Relaxed surfaces of GeCo8 (C2/m)

Miller indices refer to the conventional cell with roughly a = 10.7 Å, b = 3.5 Å, c = 10.7 Å, beta = 90.3°. A slab's termination, or an adsorbate's site, needn't be the most stable one. Unless it was free, the lattice is the bulk crystal's, which may come from another functional.

A (001) slab (16 Co and 2 Ge atoms, net moment 26.3 μB), relaxed in RPBE:
18
Lattice="3.5843 0 0 -1.7922 5.3796 0 0 0 22.961" pbc="T T F"
Ge 1.792 4.6 6.966
Co 1.792 1.012 7.132
Co 0 2.809 7.133
Co 0 1.035 8.83
Co 1.792 2.788 8.829
Co 0 4.602 8.87
Co 1.792 1.026 10.594
Co 0 2.794 10.605
Co 1.792 4.605 10.591
Co 0 1.013 12.37
Co 1.792 2.824 12.356
Co 0 4.592 12.367
Co 1.792 1.016 14.091
Co 0 2.83 14.132
Co 1.792 4.583 14.131
Co 1.792 2.809 15.827
Co 0 4.606 15.829
Ge 0 1.017 15.995

A (001) slab with H added as an adsorbate (32 Co, 4 Ge and 1 H atoms, net moment 51.8 μB), relaxed in RPBE with the first 24 atoms held:
37
Lattice="1.7922 5.3796 0 -7.1687 0 0 0 0 22.961" pbc="T T F"
Ge -5.377 4.6 5.716
Ge -1.792 4.6 5.716
Co -5.377 1.012 5.882
Co -1.792 1.012 5.882
Co -3.584 2.809 5.883
Co 0 2.809 5.883
Co -3.584 1.035 7.58
Co 0 1.035 7.58
Co -5.377 2.788 7.579
Co -1.792 2.788 7.579
Co -3.584 4.602 7.62
Co 0 4.602 7.62
Co -5.377 1.026 9.344
Co -1.792 1.026 9.344
Co -5.377 4.605 9.341
Co -1.792 4.605 9.341
Co -3.584 2.794 9.355
Co 0 2.794 9.355
Co -3.584 1.013 11.12
Co 0 1.013 11.12
Co -5.377 2.824 11.106
Co -1.792 2.824 11.106
Co -3.584 4.592 11.117
Co 0 4.592 11.117
Co -5.375 1.017 12.837
Co -1.793 1.016 12.841
Co -3.587 2.835 12.865
Co 0.007 2.842 12.884
Co -5.374 4.579 12.862
Co -1.8 4.571 12.883
Co -5.316 2.805 14.617
Co -1.818 2.802 14.569
Co -3.648 4.614 14.618
Co 0.027 4.614 14.568
Ge -3.613 0.946 14.709
Ge 0.029 1.087 14.706
H -4.478 3.706 15.751
